Relaxed structures: I41/amd Sn(100) on Pnma Ni2Ge(001)

4 cells of Sn(100) on 4 of Ni2Ge(001), with [001] along [1-10]; the film is strained by +4.4% and −1.4% in the plane and −1.4% along its normal. The learned potential PET-MAD placed the film on the substrate, for up to three pairs of terminations. DFT then relaxed up to 6 Å on each side of the interface, with the rest of the substrate held and the rest of the film rigid, and the same atoms of each slab alone.

The interface (Ge32Ni64Sn32), relaxed in r2SCAN+rVV10:
128
Lattice="3.7867 5.0554 0 -11.3602 5.0554 0 0 0 38.4" pbc="T T F"
Ge -0.948 0.935 7.346
Ge -8.521 5.99 7.346
Ge -4.734 5.99 7.346
Ge -0.948 5.99 7.346
Ni -4.735 3.397 7.793
Ni -0.948 3.397 7.793
Ni -8.522 8.453 7.793
Ni -4.735 8.453 7.793
Ni -2.841 1.75 8.529
Ni 0.946 1.75 8.529
Ni -6.628 6.806 8.529
Ni -2.841 6.806 8.529
Ge -6.628 4.139 8.85
Ge -2.841 4.139 8.85
Ge 0.946 4.139 8.85
Ge -6.628 9.194 8.85
Ni -8.52 5.314 9.702
Ni -4.733 5.314 9.702
Ni -0.946 5.314 9.702
Ni 2.84 5.314 9.702
Ni -4.733 2.771 10.22
Ni -0.946 2.771 10.22
Ni -8.52 7.827 10.22
Ni -4.733 7.827 10.22
Ge -2.84 1.485 10.887
Ge 0.947 1.485 10.887
Ge -6.627 6.54 10.887
Ge -2.84 6.54 10.887
Ni -6.628 4.196 11.251
Ni -2.841 4.196 11.251
Ni 0.946 4.196 11.251
Ni -6.628 9.251 11.251
Ni -0.947 0.862 12.156
Ni -8.521 5.917 12.156
Ni -4.734 5.917 12.156
Ni -0.947 5.917 12.156
Ge -4.733 3.592 12.52
Ge -0.947 3.592 12.52
Ge -8.52 8.647 12.52
Ge -4.733 8.647 12.52
Ni -2.84 2.302 13.202
Ni 0.947 2.302 13.202
Ni -6.627 7.357 13.202
Ni -2.84 7.357 13.202
Ni -10.414 4.83 13.798
Ni -6.627 4.83 13.798
Ni -2.84 4.83 13.798
Ni 0.947 4.83 13.798
Ge -0.947 1.064 14.481
Ge -8.52 6.119 14.481
Ge -4.733 6.119 14.481
Ge -0.947 6.119 14.481
Ni -4.733 3.397 14.861
Ni -0.947 3.397 14.861
Ni -8.52 8.453 14.861
Ni -4.733 8.453 14.861
Ni -2.839 1.663 15.735
Ni 0.947 1.671 15.729
Ni -6.625 6.726 15.729
Ni -2.838 6.719 15.734
Ge -6.624 4.004 16.087
Ge -2.839 4.004 16.094
Ge 0.95 4.008 16.099
Ge -6.629 9.062 16.099
Ni -8.518 5.302 16.789
Ni -4.731 5.304 16.8
Ni -0.944 5.302 16.804
Ni 2.843 5.308 16.807
Ni -4.722 2.767 17.372
Ni -0.947 2.769 17.37
Ni -8.522 7.829 17.378
Ni -4.736 7.824 17.362
Ge -2.834 1.488 18.101
Ge 0.942 1.495 18.089
Ge -6.631 6.539 18.085
Ge -2.833 6.549 18.093
Ni -6.621 4.189 18.393
Ni -2.836 4.202 18.405
Ni 0.951 4.201 18.416
Ni -6.627 9.261 18.413
Ni -8.531 5.997 19.32
Ni -4.734 6.039 19.341
Ni -0.94 0.994 19.377
Ni -0.941 6.01 19.353
Ge -0.944 3.622 19.736
Ge -4.727 3.658 19.742
Ge -4.728 8.676 19.729
Ge -8.518 8.714 19.753
Ni -2.858 2.369 20.434
Ni 0.978 2.358 20.441
Ni -6.642 7.417 20.389
Ni -2.821 7.424 20.408
Ni -6.638 4.923 20.721
Ni -2.833 4.956 20.741
Ni -10.398 4.917 20.77
Ni 0.94 4.945 20.759
Sn -4.744 6.091 22.035
Sn -8.491 6.26 21.98
Sn -0.941 0.949 22.103
Sn -0.949 6.303 22.059
Sn -6.739 3.546 22.8
Sn 0.604 3.511 22.753
Sn -2.56 3.558 22.756
Sn -6.315 8.574 22.816
Sn -7.843 6.893 24.979
Sn -5.258 5.251 25.126
Sn -0.774 1.122 25.292
Sn -1.018 5.835 25.277
Sn -2.968 3.276 25.581
Sn 1.205 3.717 25.557
Sn -9.643 4.462 25.632
Sn -3.403 7.697 25.618
Sn -3.979 1.831 28.362
Sn 0.441 2.667 28.356
Sn -6.186 3.931 28.356
Sn -2.086 4.358 28.362
Sn 2.334 5.195 28.356
Sn -8.712 5.622 28.362
Sn -4.292 6.459 28.356
Sn -6.819 8.15 28.362
Sn -0.584 1.3 31.074
Sn -2.938 3.217 31.086
Sn 1.31 3.827 31.074
Sn -9.565 4.481 31.086
Sn -5.317 5.091 31.074
Sn -1.045 5.745 31.086
Sn -7.672 7.009 31.086
Sn -3.424 7.619 31.074

The strained slab of I41/amd Sn(100) alone (Sn32), relaxed in r2SCAN+rVV10:
32
Lattice="3.7867 5.0554 0 -11.3602 5.0554 0 0 0 21.6" pbc="T T F"
Sn -3.929 1.971 6.626
Sn 0.34 2.615 6.62
Sn -6.287 3.879 6.62
Sn -2.035 4.498 6.626
Sn 2.233 5.142 6.62
Sn -8.662 5.762 6.626
Sn -4.394 6.406 6.62
Sn -6.769 8.29 6.626
Sn -0.637 1.309 9.369
Sn -2.951 3.276 9.375
Sn 1.256 3.836 9.369
Sn -9.578 4.54 9.375
Sn -5.371 5.1 9.369
Sn -1.058 5.804 9.375
Sn -7.685 7.068 9.375
Sn -3.477 7.628 9.369
Sn -4.01 1.866 12.273
Sn 0.409 2.702 12.267
Sn -6.217 3.966 12.267
Sn -2.117 4.394 12.273
Sn 2.303 5.23 12.267
Sn -8.744 5.657 12.273
Sn -4.324 6.494 12.267
Sn -6.85 8.185 12.273
Sn -0.615 1.335 14.985
Sn -2.97 3.253 14.997
Sn 1.278 3.862 14.985
Sn -9.597 4.516 14.997
Sn -5.348 5.126 14.985
Sn -1.076 5.78 14.997
Sn -7.703 7.044 14.997
Sn -3.455 7.654 14.985

The interface (Ge32Ni64Sn32), relaxed in r2SCAN+rVV10:
128
Lattice="3.7867 5.0554 0 -11.3602 5.0554 0 0 0 38.4" pbc="T T F"
Ni -2.836 1.645 7.299
Ni 0.951 1.645 7.299
Ni -6.623 6.701 7.299
Ni -2.836 6.701 7.299
Ge -6.625 4.091 7.4
Ge -2.838 4.091 7.4
Ge 0.948 4.091 7.4
Ge -6.625 9.147 7.4
Ni -8.519 5.319 8.281
Ni -4.732 5.319 8.281
Ni -0.946 5.319 8.281
Ni 2.841 5.319 8.281
Ni -4.733 2.823 8.586
Ni -0.946 2.823 8.586
Ni -8.519 7.878 8.586
Ni -4.733 7.878 8.586
Ge -2.839 1.541 9.523
Ge 0.947 1.541 9.523
Ge -6.626 6.596 9.523
Ge -2.839 6.596 9.523
Ni -6.627 4.196 9.812
Ni -2.84 4.196 9.812
Ni 0.947 4.196 9.812
Ni -6.627 9.252 9.812
Ni -0.945 0.865 10.72
Ni -8.518 5.921 10.72
Ni -4.732 5.921 10.72
Ni -0.945 5.921 10.72
Ge -4.732 3.58 11.039
Ge -0.945 3.58 11.039
Ge -8.519 8.635 11.039
Ge -4.732 8.635 11.039
Ni -2.839 2.318 11.81
Ni 0.948 2.318 11.81
Ni -6.626 7.373 11.81
Ni -2.839 7.373 11.81
Ni -10.414 4.83 12.354
Ni -6.627 4.83 12.354
Ni -2.84 4.83 12.354
Ni 0.947 4.83 12.354
Ge -0.947 1.064 13.036
Ge -8.52 6.119 13.036
Ge -4.733 6.119 13.036
Ge -0.947 6.119 13.036
Ni -4.733 3.397 13.417
Ni -0.947 3.397 13.417
Ni -8.52 8.453 13.417
Ni -4.733 8.453 13.417
Ni -2.84 1.658 14.277
Ni 0.947 1.658 14.277
Ni -6.627 6.714 14.277
Ni -2.84 6.714 14.277
Ge -6.627 3.991 14.658
Ge -2.84 3.992 14.658
Ge 0.947 3.991 14.658
Ge -6.627 9.047 14.658
Ni -8.52 5.278 15.328
Ni -4.733 5.278 15.323
Ni -0.944 5.277 15.321
Ni 2.842 5.277 15.327
Ni -4.734 2.748 15.932
Ni -0.941 2.751 15.94
Ni -8.518 7.808 15.948
Ni -4.734 7.808 15.948
Ge -2.835 1.464 16.625
Ge 0.951 1.459 16.623
Ge -6.627 6.518 16.626
Ge -2.841 6.52 16.62
Ni -6.633 4.171 17.006
Ni -2.837 4.168 16.992
Ni 0.956 4.171 17.004
Ni -6.627 9.223 17.01
Ni -0.941 0.854 17.826
Ni -8.52 5.908 17.831
Ni -4.729 5.899 17.819
Ni -0.948 5.916 17.814
Ge -4.74 3.559 18.267
Ge -0.941 3.579 18.283
Ge -8.51 8.635 18.31
Ge -4.736 8.627 18.302
Ni -2.834 2.259 18.952
Ni 0.947 2.264 18.953
Ni -6.62 7.304 18.961
Ni -2.847 7.298 18.972
Ni -10.369 4.804 19.53
Ni -6.69 4.809 19.502
Ni -2.831 4.797 19.461
Ni 0.952 4.834 19.479
Ge -0.927 1.078 20.168
Ge -4.752 6.019 20.164
Ge -0.951 6.117 20.158
Ge -8.522 6.195 20.166
Ni -4.764 3.404 20.623
Ni -0.907 3.454 20.655
Ni -4.716 8.302 20.666
Ni -8.528 8.565 20.694
Sn -2.841 4.295 22.094
Sn -6.667 4.465 22.09
Sn 0.953 4.651 22.162
Sn -6.558 9.272 22.163
Sn -0.599 2.025 22.794
Sn -8.882 7.015 22.779
Sn -4.345 6.904 22.874
Sn -1.05 7.037 22.866
Sn -5.963 5.247 25.125
Sn -3.457 3.5 25.276
Sn 0.819 4.143 25.435
Sn -6.468 9.599 25.371
Sn -1.126 1.593 25.638
Sn -8.291 7.149 25.618
Sn -1.608 5.963 25.727
Sn -4.018 7.84 25.699
Sn -4.401 2.294 28.438
Sn -0.301 2.722 28.444
Sn -6.927 3.985 28.444
Sn -2.507 4.822 28.438
Sn 1.593 5.249 28.444
Sn -9.134 6.086 28.438
Sn -5.034 6.513 28.444
Sn -7.241 8.613 28.438
Sn -1.153 1.581 31.168
Sn -3.532 3.454 31.156
Sn 0.74 4.108 31.168
Sn -10.159 4.718 31.156
Sn -5.887 5.372 31.168
Sn -1.639 5.982 31.156
Sn -8.265 7.246 31.156
Sn -3.993 7.9 31.168

The interface (Ge32Ni64Sn32), relaxed in r2SCAN+rVV10:
128
Lattice="3.7867 5.0554 0 -11.3602 5.0554 0 0 0 38.4" pbc="T T F"
Ni -8.522 5.106 7.277
Ni -4.735 5.106 7.277
Ni -0.949 5.106 7.277
Ni 2.838 5.106 7.277
Ni -4.735 2.7 7.702
Ni -0.949 2.7 7.702
Ni -8.522 7.755 7.702
Ni -4.735 7.755 7.702
Ge -2.841 1.385 7.87
Ge 0.946 1.385 7.87
Ge -6.628 6.44 7.87
Ge -2.841 6.44 7.87
Ni -6.628 4.139 8.537
Ni -2.841 4.139 8.537
Ni 0.946 4.139 8.537
Ni -6.628 9.194 8.537
Ni -0.942 0.848 9.497
Ni -8.515 5.903 9.497
Ni -4.729 5.903 9.497
Ni -0.942 5.903 9.497
Ge -4.733 3.575 9.834
Ge -0.947 3.575 9.834
Ge -8.52 8.63 9.834
Ge -4.733 8.63 9.834
Ni -2.838 2.26 10.523
Ni 0.949 2.26 10.523
Ni -6.624 7.315 10.523
Ni -2.838 7.315 10.523
Ni -10.413 4.797 11.076
Ni -6.627 4.797 11.076
Ni -2.84 4.797 11.076
Ni 0.947 4.797 11.076
Ge -0.946 1.056 11.794
Ge -8.52 6.111 11.794
Ge -4.733 6.111 11.794
Ge -0.946 6.111 11.794
Ni -4.733 3.397 12.172
Ni -0.947 3.397 12.172
Ni -8.52 8.453 12.172
Ni -4.733 8.453 12.172
Ni -2.84 1.658 13.032
Ni 0.947 1.658 13.032
Ni -6.627 6.714 13.032
Ni -2.84 6.714 13.032
Ge -6.627 3.991 13.412
Ge -2.84 3.992 13.412
Ge 0.947 3.991 13.412
Ge -6.627 9.047 13.412
Ni -8.52 5.281 14.095
Ni -4.733 5.281 14.095
Ni -0.947 5.281 14.095
Ni 2.84 5.281 14.095
Ni -4.733 2.753 14.691
Ni -0.947 2.753 14.691
Ni -8.52 7.809 14.691
Ni -4.733 7.809 14.691
Ge -2.837 1.459 15.37
Ge 0.941 1.457 15.371
Ge -6.626 6.526 15.38
Ge -2.846 6.523 15.377
Ni -6.635 4.191 15.749
Ni -2.851 4.19 15.745
Ni 0.96 4.184 15.752
Ni -6.638 9.233 15.755
Ni -0.95 0.879 16.649
Ni -8.524 5.897 16.603
Ni -4.737 5.939 16.644
Ni -0.95 5.91 16.602
Ge -4.741 3.583 16.991
Ge -0.944 3.565 16.966
Ge -8.519 8.642 17.025
Ge -4.741 8.605 17.004
Ni -2.857 2.284 17.674
Ni 0.965 2.276 17.681
Ni -6.652 7.329 17.715
Ni -2.831 7.334 17.706
Ni -10.379 4.81 18.249
Ni -6.661 4.817 18.234
Ni -2.806 4.814 18.236
Ni 0.922 4.817 18.254
Ge -8.511 6.119 18.941
Ge -0.964 6.094 18.941
Ge -0.931 0.919 19.035
Ge -4.72 5.936 19.036
Ni -0.915 3.224 19.283
Ni -4.712 3.353 19.381
Ni -4.735 8.228 19.359
Ni -8.572 8.436 19.445
Ni -2.859 1.609 20.189
Ni 0.992 1.65 20.218
Ni -6.644 6.588 20.335
Ni -2.809 6.669 20.307
Ge -6.676 4.083 20.441
Ge -6.578 9.12 20.441
Ge -2.713 4.056 20.453
Ge 0.812 4.148 20.541
Sn -4.691 2.79 22.137
Sn -8.555 7.613 22.118
Sn -4.793 7.603 22.157
Sn -2.111 1.183 22.616
Sn -10.668 5.507 22.675
Sn -2.726 5.475 22.79
Sn -6.754 5.284 22.896
Sn -0.364 3.755 23.048
Sn 0.859 5.308 25.443
Sn -3.505 4.569 25.626
Sn -10.164 5.711 25.584
Sn -5.817 6.539 25.617
Sn -1.581 7.129 25.632
Sn -8.327 8.22 25.566
Sn -7.729 3.938 25.671
Sn -1.072 2.708 25.8
Sn -2.141 1.331 28.488
Sn -4.348 3.432 28.482
Sn -0.248 3.859 28.488
Sn -6.874 5.123 28.488
Sn -2.454 5.959 28.482
Sn -9.081 7.223 28.482
Sn -4.981 7.651 28.488
Sn -7.188 9.751 28.482
Sn -1.1 2.718 31.211
Sn -7.727 3.982 31.211
Sn -3.479 4.592 31.2
Sn 0.793 5.246 31.211
Sn -10.106 5.856 31.2
Sn -5.833 6.51 31.211
Sn -1.586 7.12 31.2
Sn -8.212 8.383 31.2
